Relaxed structures from a DFT study of Bi on Sn's site in Zn2SnO4 (P4122)

They can include metastable forms and reference structures, such as a clean host or a free molecule. Learned potentials proposed many of the starting structures, and made any amorphous part.

A periodic cell (BiO64Sn15Zn32, charge +1), relaxed in r2SCAN:
112
Lattice="6.133 6.133 -8.6148 6.133 -6.133 -8.6148 -6.133 6.133 -8.6148" pbc="T T T"
Zn 4.756 6.132 -23.695
O 6.074 4.568 -23.638
O 4.557 3.211 -21.629
O 4.566 6.077 -21.593
O 7.708 3.204 -21.455
Zn 6.131 4.76 -21.539
O 2.918 4.545 -19.474
Sn 7.565 3.068 -19.385
O 6.189 4.566 -19.442
O 2.926 1.575 -19.343
O 6.182 1.567 -19.318
O 9.053 1.575 -19.301
O 2.927 7.716 -19.301
Zn 4.571 4.614 -18.337
O 7.702 0.053 -17.282
O 1.558 2.947 -17.325
O 7.707 2.926 -17.313
O 1.569 6.191 -17.291
O 1.578 9.056 -17.321
O 4.605 0.022 -17.175
O 10.694 0.055 -17.184
Bi 3.068 1.419 -17.23
Zn 6.18 1.386 -17.216
Sn 9.198 1.434 -17.233
O 4.561 6.191 -17.175
Sn 3.066 7.568 -17.23
O 4.574 2.947 -17.142
Zn 1.56 4.614 -16.129
Zn 1.558 10.647 -16.122
O 9.345 1.575 -15.165
O 3.205 7.716 -15.162
O -0.049 1.568 -15.149
O 3.207 1.574 -15.122
O 6.072 1.568 -15.136
Sn -1.433 3.068 -15.075
Zn -1.379 6.133 -15.084
Zn 4.755 6.146 -15.075
O -0.059 7.7 -15.134
Sn -1.436 9.2 -15.083
O 3.213 -1.562 -14.997
O 6.077 -1.565 -15.024
O 9.343 -1.573 -15
Zn 4.79 -0.004 -15.028
Sn 4.721 3.083 -15.049
O 3.213 4.545 -14.995
O -0.057 4.567 -15.023
O 6.082 4.579 -15.024
Zn 1.518 1.562 -13.957
Zn 7.708 1.56 -14
Zn 1.557 7.691 -14.004
O 4.557 -2.924 -13.007
O 4.561 -0.055 -12.967
O -1.578 3.204 -13.007
O 4.56 3.207 -13
O -1.567 6.069 -12.983
O 4.565 6.074 -12.978
Sn 3.066 -1.438 -12.921
Zn 6.13 -1.367 -12.925
Sn 9.202 -1.432 -12.937
O 1.567 -0.064 -12.867
O 7.7 -0.058 -12.873
Sn 3.066 4.697 -12.921
Zn 0.001 4.758 -12.925
Zn 6.134 4.766 -12.924
O 1.568 6.075 -12.873
O 7.707 -2.922 -12.85
O 1.575 3.211 -12.837
O 7.707 3.208 -12.843
Zn -1.518 7.695 -11.894
Zn 4.554 7.693 -11.853
Zn -1.556 1.557 -11.843
Zn 4.57 1.561 -11.831
O 2.923 -1.579 -10.854
O -3.215 4.571 -10.853
O 2.922 4.559 -10.855
Sn 7.54 -3.053 -10.803
O 6.183 -1.554 -10.825
Zn 1.379 -0.001 -10.766
Zn 7.509 0.012 -10.775
Sn 1.434 3.065 -10.769
Sn 7.562 3.068 -10.774
O 0.059 4.567 -10.827
O 6.186 4.566 -10.826
Zn 1.376 6.131 -10.771
O 6.191 -4.565 -10.717
O 0.059 1.565 -10.712
O 2.924 1.577 -10.685
O 6.192 1.568 -10.714
Zn 4.562 -1.552 -9.693
Zn -1.558 4.514 -9.729
Zn 4.565 4.565 -9.697
O 1.569 0.059 -8.671
O 1.576 2.925 -8.701
O -4.604 6.156 -8.676
Zn 6.086 -4.745 -8.636
O 4.564 0.057 -8.564
Zn 0.003 1.369 -8.613
Sn 3.068 1.434 -8.616
Zn 6.128 1.371 -8.618
O 4.558 -3.207 -8.535
O -1.578 2.924 -8.53
O 4.556 2.926 -8.535
Zn 1.57 -1.55 -7.541
Zn 1.566 4.564 -7.538
O -0.06 1.569 -6.518
O 3.208 1.577 -6.548
Sn -1.432 3.069 -6.46
O 3.21 -1.579 -6.381
Zn 1.562 1.562 -5.401
Sn 3.066 -1.438 -4.315
O 1.571 -0.055 -4.267
Zn 1.337 -0.005 -2.206

A periodic cell (BiO64Sn15Zn32, charge -1), relaxed in r2SCAN:
112
Lattice="6.133 6.133 -8.6148 6.133 -6.133 -8.6148 -6.133 6.133 -8.6148" pbc="T T T"
Zn 4.769 6.136 -23.694
O 6.053 4.552 -23.611
O 4.552 3.214 -21.627
O 4.563 6.079 -21.588
Sn 3.064 4.701 -21.528
Zn 6.126 4.758 -21.533
O 7.701 3.2 -21.449
O 2.932 4.555 -19.461
Sn 7.549 3.061 -19.38
O 6.195 4.574 -19.448
O 6.169 1.565 -19.336
O 9.039 1.574 -19.3
O 2.938 7.705 -19.292
Zn 4.589 4.565 -18.293
O 1.398 3.011 -17.355
O 7.722 0.06 -17.281
O 7.731 2.934 -17.314
O 1.563 6.188 -17.28
O 1.573 9.019 -17.313
O 10.683 0.06 -17.169
Bi 3.071 1.287 -17.236
Zn 6.155 1.39 -17.197
Sn 9.204 1.44 -17.228
O 4.57 6.188 -17.169
Sn 3.067 7.548 -17.223
O 4.742 3.016 -17.095
Zn 1.546 4.561 -16.159
Zn 7.687 4.567 -16.138
Zn 1.515 10.644 -16.145
O 9.359 1.574 -15.154
O 3.196 7.704 -15.155
O -0.04 1.566 -15.111
O 6.121 1.575 -15.087
Sn -1.42 3.062 -15.071
Sn 4.723 3.069 -15.054
Zn -1.384 6.126 -15.074
Zn 4.755 6.127 -15.072
O -0.07 7.698 -15.125
Sn -1.452 9.194 -15.073
O 3.181 -1.588 -14.995
O 6.091 -1.596 -14.981
O 9.332 -1.575 -14.989
Zn 4.809 0.008 -15.025
O -0.062 4.573 -15.005
O 3.2 4.554 -14.988
O 6.092 4.585 -14.987
O 3.298 1.569 -14.947
Zn 1.586 1.56 -13.973
Zn 7.732 1.567 -13.979
Zn 1.552 7.689 -13.996
O 4.528 -2.934 -13.015
O -1.57 3.202 -13.003
O 4.578 3.232 -12.977
O -1.56 6.065 -12.984
O 4.553 6.083 -12.98
O 7.684 -2.892 -12.861
Sn 3.059 -1.439 -12.924
Zn 6.14 -1.372 -12.919
O 1.562 -0.068 -12.853
O 4.571 -0.079 -12.94
O 7.714 -0.046 -12.855
Sn -3.06 4.697 -12.912
Sn 3.068 4.697 -12.922
Zn 6.126 4.75 -12.921
Zn 0.008 4.755 -12.922
O 1.571 6.077 -12.862
O 1.581 3.21 -12.826
O 7.738 3.2 -12.822
Zn 4.59 1.567 -11.852
Zn -1.585 7.695 -11.869
Zn 4.535 7.698 -11.859
Zn -1.554 1.559 -11.841
O 2.922 -1.587 -10.85
O 6.174 -1.543 -10.852
O 6.173 4.535 -10.855
O -3.307 7.702 -10.911
Sn 7.536 -3.061 -10.782
Zn 1.385 -0.007 -10.763
Zn 7.514 -0.004 -10.763
Sn 1.453 3.061 -10.766
Sn 7.579 3.069 -10.759
O -3.181 4.547 -10.841
O 0.078 4.551 -10.843
O 2.935 4.558 -10.848
Zn 1.361 6.136 -10.757
O 6.14 -4.556 -10.745
O 0.07 1.565 -10.713
O 2.939 1.571 -10.678
O 6.201 1.567 -10.71
Zn 4.58 -1.565 -9.7
Zn -1.515 4.51 -9.693
Zn 4.586 4.583 -9.687
O 1.57 0.055 -8.662
O 1.579 2.924 -8.697
O -4.798 6.01 -8.739
Zn 6.125 -4.743 -8.625
O 4.561 0.054 -8.558
Zn 0.001 1.368 -8.611
Sn 3.066 1.433 -8.608
Zn 6.13 1.367 -8.614
O 4.539 -3.197 -8.523
O -1.572 2.886 -8.523
O 4.553 2.925 -8.526
O -1.326 6.007 -8.481
Zn 1.546 4.581 -7.535
O -0.068 1.566 -6.511
O 3.191 1.573 -6.538
Sn -1.445 3.069 -6.462
O 3.21 -1.587 -6.371
Zn 1.54 1.57 -5.362
O 1.556 -0.082 -4.283
Zn 1.306 0.01 -2.199

A periodic cell (BiO64Sn15Zn32, atomic moments summing to 0.9 μB), relaxed in r2SCAN:
112
Lattice="6.133 6.133 -8.6148 6.133 -6.133 -8.6148 -6.133 6.133 -8.6148" pbc="T T T"
Zn 4.761 6.129 -23.691
O 6.065 4.557 -23.621
O 4.555 3.207 -21.622
O 4.565 6.076 -21.587
Zn 6.126 4.754 -21.532
O 7.705 3.2 -21.447
O 2.926 4.548 -19.469
Sn 7.563 3.06 -19.377
O 6.191 4.565 -19.44
O 6.182 1.563 -19.318
O 9.05 1.571 -19.296
O 2.933 7.707 -19.291
Zn 4.576 4.579 -18.307
O 7.71 0.056 -17.276
O 7.718 2.93 -17.308
O 1.476 2.974 -17.341
O 1.565 6.184 -17.282
O 1.577 9.033 -17.315
O 10.688 0.056 -17.174
Bi 3.068 1.351 -17.225
Zn 6.167 1.392 -17.199
Sn 9.199 1.438 -17.227
O 4.567 6.183 -17.169
Sn 3.067 7.549 -17.223
O 4.714 -0.064 -17.131
O 4.657 2.977 -17.112
Zn 1.559 4.576 -16.147
Zn 1.54 10.637 -16.126
O 9.351 1.572 -15.158
O 3.199 7.706 -15.157
O -0.05 1.564 -15.13
O 6.101 1.57 -15.103
Sn -1.431 3.063 -15.072
Sn 4.723 3.07 -15.051
Zn -1.379 6.125 -15.077
Zn 4.756 6.134 -15.07
O -0.065 7.697 -15.128
Sn -1.446 9.196 -15.072
O 3.2 -1.579 -14.991
O 6.081 -1.583 -15.001
O 9.337 -1.577 -14.992
Zn 4.805 0.004 -15.02
O 3.25 1.569 -15.014
O 3.207 4.546 -14.982
O -0.056 4.566 -15.014
O 6.084 4.578 -15.003
Zn 1.541 1.557 -13.96
Zn 7.725 1.561 -13.982
Zn 1.555 7.689 -13.997
O 4.544 -2.931 -13.009
O -1.572 3.201 -13.003
O 4.566 3.221 -12.986
O -1.563 6.063 -12.981
O 4.561 6.074 -12.975
O 7.697 -2.913 -12.853
Sn 3.066 -1.443 -12.917
Zn 6.135 -1.378 -12.919
Sn 9.2 -1.435 -12.925
O 1.563 -0.071 -12.855
O 4.568 -0.07 -12.95
O 7.707 -0.058 -12.861
Sn -3.065 4.69 -12.921
Sn 3.065 4.699 -12.911
Zn 0.006 4.754 -12.922
Zn 6.132 4.751 -12.922
O 1.567 6.076 -12.863
O 1.577 3.208 -12.828
O 7.722 3.202 -12.829
Zn -1.542 7.691 -11.873
Zn 4.545 7.694 -11.855
Zn -1.558 1.558 -11.84
Zn 4.577 1.563 -11.84
Sn 7.541 -3.06 -10.788
O 2.921 -1.583 -10.848
O 6.18 -1.553 -10.835
Zn 1.379 -0.007 -10.76
Zn 7.51 0.002 -10.767
Sn 1.446 3.064 -10.764
Sn 7.571 3.062 -10.768
O 6.184 4.549 -10.837
O -3.199 4.555 -10.845
O 0.067 4.557 -10.832
O 2.928 4.556 -10.844
Zn 1.371 6.13 -10.759
O -3.253 7.703 -10.822
O 6.165 -4.563 -10.731
O 0.064 1.564 -10.711
O 2.93 1.572 -10.68
O 6.194 1.565 -10.711
Zn 4.571 -1.559 -9.696
Zn -1.539 4.505 -9.71
Zn 4.577 4.573 -9.691
O 1.569 0.055 -8.663
O 1.576 2.925 -8.695
O -4.713 6.068 -8.705
Zn 6.102 -4.742 -8.631
O 4.562 0.055 -8.559
Zn 0 1.367 -8.611
Sn 3.065 1.434 -8.611
Zn 6.131 1.366 -8.615
O 4.548 -3.203 -8.527
O -1.577 2.901 -8.522
O 4.557 2.925 -8.527
Zn 1.561 -1.56 -7.527
Zn 1.555 4.573 -7.531
O -0.062 1.564 -6.513
O 3.203 1.571 -6.542
Sn -1.439 3.061 -6.455
O 3.21 -1.583 -6.375
Zn 1.554 1.562 -5.384
O 1.565 -0.07 -4.272
Zn 1.323 0.003 -2.203

A periodic cell (BiO160Sn39Zn80, charge +1), relaxed in r2SCAN:
280
Lattice="6.133 12.266 -8.6148 6.133 12.266 8.6148 12.266 -6.133 -8.6148" pbc="T T T"
Zn 17.013 6.135 -15.075
O 18.344 7.705 -15.149
O 16.82 3.211 -13.007
O 16.832 6.078 -12.981
O 16.823 9.342 -13.011
Sn 15.328 4.703 -12.926
O 13.831 6.078 -12.868
Zn 18.392 10.896 -12.917
O 13.845 9.339 -12.841
O 19.974 9.341 -12.835
Zn 16.84 7.696 -11.85
O 15.192 4.558 -10.855
O 15.192 10.691 -10.853
Zn 13.645 0.014 -10.774
Sn 13.698 3.07 -10.771
O 12.324 4.57 -10.824
Zn 13.642 6.135 -10.769
Sn 13.707 9.196 -10.771
Sn 19.826 9.201 -10.761
O 12.332 10.702 -10.823
O 18.456 10.702 -10.823
Zn 19.774 12.268 -10.767
O 12.325 1.57 -10.716
O 15.194 1.577 -10.688
O 12.325 7.705 -10.712
O 15.197 7.711 -10.687
O 18.456 7.699 -10.719
O 18.456 13.831 -10.715
O 21.327 13.844 -10.688
Zn 10.705 4.579 -9.698
Zn 16.836 4.581 -9.699
Zn 10.717 10.648 -9.723
Zn 16.838 10.711 -9.696
O 13.836 0.062 -8.674
O 13.842 2.928 -8.701
O 13.836 6.192 -8.671
O 7.715 9.06 -8.697
O 13.845 9.06 -8.7
O 7.656 12.29 -8.67
O 13.845 12.326 -8.663
O 19.966 12.325 -8.67
O 19.976 15.192 -8.701
Zn 12.213 -4.742 -8.632
O 10.702 0.061 -8.56
Zn 12.263 1.384 -8.617
Sn 15.333 1.444 -8.618
O 10.703 6.192 -8.559
O 16.834 6.192 -8.561
Zn 12.272 7.503 -8.614
Zn 18.397 7.509 -8.615
Sn 9.202 7.557 -8.613
Sn 15.336 7.566 -8.617
O 10.751 12.291 -8.552
O 16.84 12.324 -8.561
Zn 18.405 13.642 -8.613
Zn 12.324 13.662 -8.586
Sn 15.351 13.703 -8.62
Sn 21.465 13.699 -8.618
O 10.688 2.931 -8.534
O 10.687 9.06 -8.527
O 16.821 9.063 -8.532
O 16.825 15.2 -8.531
Zn 13.827 -1.514 -7.513
Zn 7.688 4.57 -7.544
Zn 13.82 4.574 -7.543
Zn 7.689 10.647 -7.494
Zn 13.836 10.699 -7.542
Zn 19.953 10.706 -7.544
Zn 19.95 16.836 -7.545
O 9.341 -4.555 -6.546
Sn 10.826 -3.061 -6.464
Zn 10.888 0.006 -6.461
O 9.341 1.579 -6.546
O 12.208 1.568 -6.518
O 15.474 1.575 -6.547
Sn 10.833 3.07 -6.465
Zn 10.89 6.132 -6.46
Zn 17.021 6.133 -6.462
O 6.074 7.707 -6.514
O 9.336 7.721 -6.545
O 12.208 7.698 -6.516
O 15.475 7.711 -6.545
O 18.338 7.699 -6.515
Sn 4.692 9.2 -6.461
Sn 10.838 9.195 -6.457
Sn 16.967 9.201 -6.463
Zn 17.023 12.268 -6.463
O 9.347 13.842 -6.498
O 12.21 13.84 -6.51
O 15.474 13.848 -6.548
O 18.339 13.834 -6.514
O 21.605 13.841 -6.546
Sn 16.97 15.338 -6.46
Zn 17.024 18.402 -6.461
O 9.336 -1.575 -6.38
O 12.208 -1.566 -6.408
O 9.335 4.557 -6.38
O 12.208 4.568 -6.407
O 15.47 4.557 -6.379
O 6.068 10.704 -6.405
O 9.352 10.707 -6.38
O 12.218 10.694 -6.407
O 15.473 10.689 -6.376
O 18.34 10.702 -6.406
Zn 10.944 12.26 -6.402
Sn 10.861 15.355 -6.424
O 12.219 16.847 -6.4
O 15.473 16.824 -6.376
O 18.342 16.837 -6.406
O 21.602 16.824 -6.381
Zn 7.698 1.556 -5.393
Zn 13.825 1.562 -5.388
Zn 7.692 7.686 -5.386
Zn 13.829 7.685 -5.392
Zn 13.849 13.827 -5.373
Zn 19.959 13.825 -5.39
Zn 19.957 19.955 -5.389
Zn 7.645 13.83 -5.348
O 10.696 -0.057 -4.363
O 4.555 3.207 -4.395
O 10.687 3.208 -4.394
O 16.821 3.207 -4.394
O 4.566 6.073 -4.358
O 10.696 6.076 -4.364
O 16.837 6.07 -4.357
O 10.688 9.343 -4.392
O 16.826 9.342 -4.389
O 16.825 12.212 -4.362
O 10.685 15.471 -4.373
O 16.819 15.475 -4.391
O 10.699 18.34 -4.361
O 16.833 18.343 -4.362
Zn 6.14 -1.382 -4.314
Sn 9.196 -1.43 -4.309
O 13.83 -0.058 -4.259
Sn 9.198 4.7 -4.311
Sn 15.328 4.699 -4.309
Zn 6.134 4.759 -4.312
Zn 12.264 4.759 -4.308
O 7.697 6.073 -4.253
O 13.833 6.076 -4.254
Sn 9.199 10.832 -4.302
Sn 15.33 10.833 -4.308
Zn 6.125 10.888 -4.3
Zn 12.272 10.873 -4.293
Zn 18.39 10.907 -4.319
O 7.697 12.206 -4.253
O 10.704 12.206 -4.347
O 13.827 12.205 -4.257
O 19.964 12.207 -4.252
Sn 9.196 16.972 -4.297
Zn 12.269 17.038 -4.286
Sn 15.334 16.969 -4.306
Zn 18.397 17.026 -4.308
O 7.696 -0.054 -4.25
O 7.706 3.203 -4.222
O 13.843 3.204 -4.226
O 7.711 9.341 -4.228
O 13.845 9.335 -4.225
O 19.977 9.336 -4.237
O 13.838 15.476 -4.224
O 19.977 15.471 -4.226
O 13.835 18.347 -4.249
Zn 4.628 1.558 -3.274
Zn 10.713 1.565 -3.239
Zn 4.578 7.699 -3.238
Zn 10.71 7.691 -3.234
Zn 16.824 7.693 -3.243
Zn 10.705 13.82 -3.205
Zn 16.843 13.832 -3.235
Zn 10.71 19.964 -3.234
Zn 16.847 19.959 -3.238
Zn 7.518 0.002 -2.153
Sn 7.572 3.068 -2.154
Sn 13.696 3.065 -2.157
O 2.923 4.541 -2.24
O 6.192 4.564 -2.207
O 9.057 4.557 -2.239
O 12.322 4.566 -2.211
O 15.188 4.556 -2.239
Zn 7.513 6.137 -2.155
Zn 13.638 6.131 -2.156
Sn 7.564 9.196 -2.154
Sn 13.697 9.198 -2.154
Sn 19.804 9.222 -2.187
O 6.191 10.698 -2.208
O 9.056 10.69 -2.237
O 12.325 10.7 -2.205
O 15.188 10.69 -2.239
O 18.448 10.714 -2.209
Zn 13.644 12.267 -2.152
Sn 13.7 15.334 -2.152
O 9.056 16.821 -2.233
O 12.325 16.835 -2.202
O 15.19 16.826 -2.237
Sn 13.699 21.462 -2.154
O 2.924 1.577 -2.112
O 6.186 1.57 -2.076
O 9.061 1.579 -2.071
O 6.189 7.697 -2.101
O 9.061 7.713 -2.074
O 12.324 7.699 -2.101
O 15.195 7.713 -2.067
O 18.458 7.704 -2.098
Zn 7.505 12.264 -2.147
O 9.054 13.843 -2.069
O 12.328 13.832 -2.096
O 15.194 13.846 -2.072
Zn 13.645 18.401 -2.149
O 12.325 19.966 -2.098
O 15.201 19.987 -2.067
Zn 4.575 4.617 -1.104
Zn 10.705 4.582 -1.084
Zn 16.825 4.571 -1.081
Zn 10.703 10.711 -1.081
Zn 16.825 10.72 -1.082
Zn 10.704 16.846 -1.079
O 1.559 2.948 -0.092
O 7.714 2.929 -0.079
O 7.697 6.196 -0.056
O 13.824 6.191 -0.056
O 7.709 9.06 -0.085
O 13.841 9.062 -0.085
O 7.698 12.326 -0.051
O 13.835 12.327 -0.054
O 7.708 15.191 -0.08
O 13.842 15.192 -0.083
O 13.83 18.459 -0.052
Bi 3.071 1.416 0.003
O 16.823 6.191 0.05
Zn 6.134 7.515 0
Zn 12.259 7.511 -0.002
Sn 9.2 7.57 -0.002
Sn 15.317 7.565 0.003
Zn 12.268 13.641 0.002
Sn 9.199 13.699 0.001
Sn 15.335 13.702 -0.001
Zn 12.264 19.773 0.001
O 4.578 2.951 0.097
O 4.563 6.193 0.06
O 10.696 6.193 0.053
O 4.556 9.064 0.08
O 10.687 9.064 0.081
O 16.819 9.061 0.077
O 10.7 12.327 0.051
O 10.686 15.195 0.078
O 10.7 18.459 0.055
O 10.689 21.328 0.084
Zn 7.706 4.587 1.078
Zn 7.688 10.704 1.07
Zn 13.819 10.708 1.071
O 6.075 7.706 2.1
O 9.339 7.713 2.069
O 12.207 7.703 2.099
Sn 4.698 9.205 2.149
Sn 10.832 9.2 2.15
Zn 10.891 12.265 2.147
O 9.344 13.843 2.071
O 12.206 13.834 2.102
Sn 10.835 15.337 2.145
O 3.21 4.541 2.243
Zn 4.762 6.148 2.161
O 6.074 10.701 2.206
O 9.337 10.689 2.237
O 12.206 10.701 2.207
O 9.337 16.82 2.234
O 12.206 16.837 2.207
Zn 10.892 18.403 2.152
Zn 7.696 7.69 3.225
Zn 7.696 13.819 3.212
O 10.689 9.343 4.225
Sn 9.199 10.829 4.303
Zn 6.129 10.874 4.295
O 10.702 12.201 4.252
Sn 9.199 16.97 4.297
O 7.713 9.34 4.394
O 7.697 12.206 4.353
O 6.185 10.693 6.409
O 9.053 10.707 6.384
Zn 7.461 12.258 6.406

A periodic cell (BiO160Sn39Zn80, charge -1), relaxed in r2SCAN:
280
Lattice="6.133 12.266 -8.6148 6.133 12.266 8.6148 12.266 -6.133 -8.6148" pbc="T T T"
Zn 17.036 6.135 -15.079
O 18.353 7.7 -15.112
O 16.805 3.199 -12.995
O 16.827 6.074 -12.972
O 16.823 9.339 -13.002
Sn 15.327 4.703 -12.922
O 13.827 6.076 -12.868
Zn 18.4 10.892 -12.917
O 13.855 9.33 -12.848
O 19.969 9.354 -12.821
Zn 16.849 7.695 -11.852
O 15.186 4.559 -10.851
O 12.339 10.681 -10.856
O 15.197 10.682 -10.858
Zn 13.642 -0.007 -10.765
Sn 13.696 3.064 -10.773
O 12.323 4.565 -10.824
Zn 13.64 6.13 -10.768
Sn 13.709 9.189 -10.778
Sn 19.832 9.206 -10.761
O 18.458 10.705 -10.813
Zn 19.778 12.27 -10.767
O 12.323 1.568 -10.716
O 15.191 1.581 -10.687
O 12.326 7.695 -10.717
O 15.199 7.704 -10.687
O 18.459 7.702 -10.71
O 18.461 13.836 -10.715
O 21.332 13.851 -10.685
Zn 10.708 4.566 -9.694
Zn 16.832 4.582 -9.697
Zn 10.745 10.651 -9.7
Zn 16.834 10.714 -9.697
O 13.663 -3.122 -8.743
O 13.829 0.072 -8.669
O 13.84 2.932 -8.702
O 13.83 6.194 -8.669
O 7.71 9.021 -8.697
O 13.841 9.062 -8.705
O 7.476 12.152 -8.739
O 13.866 12.326 -8.678
O 19.974 12.33 -8.668
O 19.98 15.194 -8.699
Zn 12.247 -4.74 -8.632
O 10.702 0.053 -8.56
Zn 12.265 1.374 -8.616
Sn 15.33 1.435 -8.618
O 10.706 6.173 -8.556
O 16.829 6.196 -8.56
Sn 9.203 7.541 -8.613
Zn 12.265 7.507 -8.611
Zn 18.397 7.512 -8.611
Sn 15.329 7.57 -8.615
O 16.847 12.329 -8.567
Zn 18.409 13.643 -8.612
Zn 12.289 13.655 -8.586
Sn 15.35 13.705 -8.626
Sn 21.475 13.705 -8.618
O 10.69 2.922 -8.53
O 10.694 9.021 -8.526
O 16.817 9.063 -8.536
O 10.926 12.148 -8.48
O 16.836 15.199 -8.536
Zn 13.813 -1.565 -7.554
Zn 7.688 4.563 -7.541
Zn 13.818 4.572 -7.544
Zn 7.65 10.65 -7.524
Zn 13.805 10.717 -7.543
Zn 19.956 10.712 -7.537
Zn 19.955 16.838 -7.542
O 9.343 -4.557 -6.534
Sn 10.844 -3.066 -6.458
Zn 10.892 -0.003 -6.46
O 9.34 1.573 -6.545
O 12.206 1.567 -6.513
O 15.466 1.579 -6.548
Sn 10.833 3.065 -6.461
Zn 10.888 6.13 -6.456
Zn 17.021 6.136 -6.461
O 6.071 7.698 -6.511
O 9.339 7.698 -6.542
O 12.202 7.692 -6.509
O 15.466 7.712 -6.548
O 18.335 7.705 -6.515
Sn 4.689 9.193 -6.451
Sn 10.828 9.199 -6.459
Sn 16.96 9.206 -6.466
Zn 17.015 12.271 -6.466
O 12.254 13.84 -6.475
O 15.487 13.845 -6.55
O 18.344 13.836 -6.516
O 21.602 13.841 -6.547
Sn 16.969 15.336 -6.464
Zn 17.018 18.396 -6.461
O 9.339 -1.579 -6.378
O 12.205 -1.557 -6.39
O 9.336 4.549 -6.378
O 12.207 4.564 -6.406
O 15.463 4.554 -6.384
O 6.057 10.686 -6.369
O 9.32 10.67 -6.375
O 12.234 10.662 -6.354
O 15.462 10.69 -6.38
O 18.33 10.709 -6.423
Zn 10.954 12.271 -6.403
Sn 10.863 15.339 -6.436
O 15.47 16.819 -6.377
O 18.341 16.836 -6.408
O 21.595 16.817 -6.373
O 12.229 16.858 -6.359
O 9.43 13.835 -6.328
Zn 7.691 1.551 -5.39
Zn 13.827 1.553 -5.389
Zn 7.693 7.686 -5.388
Zn 13.821 7.69 -5.388
Zn 7.712 13.832 -5.354
Zn 13.86 13.822 -5.365
Zn 19.959 13.826 -5.388
Zn 19.96 19.953 -5.392
O 10.701 -0.057 -4.357
O 4.561 3.218 -4.404
O 10.689 3.206 -4.392
O 16.81 3.2 -4.404
O 4.566 6.078 -4.366
O 10.696 6.066 -4.357
O 16.822 6.068 -4.374
O 10.673 9.323 -4.385
O 16.807 9.336 -4.402
O 16.824 12.213 -4.372
O 10.717 15.511 -4.351
O 16.825 15.473 -4.392
O 16.833 18.338 -4.361
O 10.692 18.356 -4.357
Zn 6.139 -1.382 -4.318
Sn 9.203 -1.432 -4.31
O 7.702 -0.061 -4.256
Sn 9.193 4.694 -4.308
Sn 15.327 4.697 -4.312
Zn 6.129 4.757 -4.31
Zn 12.264 4.756 -4.307
O 7.699 6.072 -4.257
O 13.828 6.073 -4.255
O 19.945 9.379 -4.258
Sn 9.194 10.829 -4.306
Sn 15.332 10.828 -4.305
Zn 6.124 10.888 -4.293
Zn 12.274 10.862 -4.285
Zn 18.399 10.905 -4.327
O 10.717 12.174 -4.314
O 19.972 12.222 -4.255
Sn 9.199 16.971 -4.307
Zn 12.262 17.037 -4.283
Sn 15.332 16.964 -4.306
Zn 18.397 17.023 -4.308
O 13.832 -0.052 -4.246
O 7.711 3.198 -4.229
O 13.84 3.204 -4.226
O 7.706 9.329 -4.219
O 13.849 9.325 -4.212
O 7.691 12.197 -4.234
O 13.838 12.202 -4.239
O 13.86 15.468 -4.211
O 19.97 15.474 -4.226
O 13.84 18.343 -4.243
Zn 4.557 1.562 -3.255
Zn 10.711 1.562 -3.234
Zn 4.572 7.685 -3.226
Zn 10.703 7.685 -3.229
Zn 16.804 7.688 -3.249
Zn 10.711 13.833 -3.245
Zn 16.845 13.824 -3.237
Zn 10.716 19.968 -3.233
Zn 16.844 19.959 -3.237
O 2.835 1.569 -2.286
O 18.435 10.725 -2.251
Sn 7.554 3.06 -2.157
Sn 13.701 3.07 -2.155
O 2.929 4.557 -2.237
O 6.195 4.571 -2.224
O 9.057 4.551 -2.24
O 12.324 4.567 -2.209
O 15.195 4.557 -2.239
Zn 7.506 6.128 -2.153
Zn 13.642 6.132 -2.153
Sn 7.561 9.195 -2.153
Sn 19.801 9.205 -2.174
O 6.188 10.697 -2.2
O 9.055 10.68 -2.231
O 12.329 10.693 -2.193
O 15.195 10.681 -2.232
Zn 13.644 12.263 -2.152
O 9.057 16.833 -2.23
O 12.336 16.836 -2.19
O 15.199 16.818 -2.233
Zn 13.65 18.402 -2.151
Sn 13.706 21.466 -2.15
Zn 7.495 -0.006 -2.146
O 6.179 1.561 -2.111
O 9.061 1.579 -2.082
O 6.189 7.695 -2.097
O 9.055 7.703 -2.067
O 12.318 7.697 -2.099
O 15.178 7.701 -2.063
O 18.407 7.708 -2.134
Sn 13.7 9.193 -2.146
Zn 7.51 12.265 -2.15
O 9.062 13.849 -2.068
O 12.327 13.831 -2.098
O 15.2 13.841 -2.068
Sn 13.703 15.33 -2.148
O 12.33 19.962 -2.099
O 15.201 19.968 -2.068
Zn 4.591 4.569 -1.059
Zn 10.701 4.578 -1.086
Zn 16.857 4.587 -1.074
Zn 10.701 10.71 -1.082
Zn 16.855 10.699 -1.079
Zn 10.705 16.846 -1.084
O 7.742 2.931 -0.092
O 7.695 6.186 -0.051
O 7.706 9.055 -0.082
O 13.83 9.055 -0.075
O 7.698 12.325 -0.052
O 13.832 12.321 -0.053
O 7.709 15.196 -0.078
O 13.847 15.184 -0.08
O 13.833 18.441 -0.052
Bi 3.07 1.295 0
O 13.816 6.191 -0.049
Zn 6.131 7.507 0.002
Zn 12.255 7.51 -0.002
Sn 9.193 7.559 0.002
Sn 15.318 7.564 0.012
Zn 12.266 13.64 -0.002
Sn 9.198 13.701 0.002
Sn 15.336 13.691 -0.001
Zn 12.272 19.773 0.001
O 4.739 3.013 0.134
O 4.566 6.206 0.054
O 10.694 6.188 0.053
O 16.803 6.191 0.066
O 4.548 9.067 0.076
O 10.68 9.058 0.082
O 16.788 9.064 0.093
O 10.696 12.324 0.054
O 10.686 15.196 0.08
O 10.705 18.461 0.052
O 10.693 21.333 0.09
Zn 7.675 4.564 1.078
Zn 7.687 10.704 1.073
Zn 13.825 10.704 1.075
O 6.071 7.702 2.1
O 9.338 7.704 2.069
O 12.203 7.696 2.099
Sn 4.69 9.197 2.144
O 9.333 13.847 2.072
O 12.204 13.832 2.096
Sn 10.829 15.335 2.15
O 3.203 4.557 2.242
Zn 4.753 6.127 2.152
Sn 10.83 9.198 2.151
O 6.065 10.694 2.194
O 9.335 10.68 2.233
O 12.206 10.696 2.201
Zn 10.884 12.264 2.153
O 9.339 16.829 2.233
O 12.207 16.832 2.202
Zn 10.888 18.397 2.152
Zn 7.691 7.682 3.226
Zn 7.684 13.833 3.25
O 10.689 9.332 4.218
O 10.705 12.195 4.237
Sn 9.199 10.831 4.309
Zn 6.123 10.859 4.288
O 7.675 12.175 4.32
Sn 9.198 16.968 4.311
O 7.724 9.322 4.391
O 6.166 10.663 6.359
O 9.078 10.673 6.379
Zn 7.44 12.274 6.413
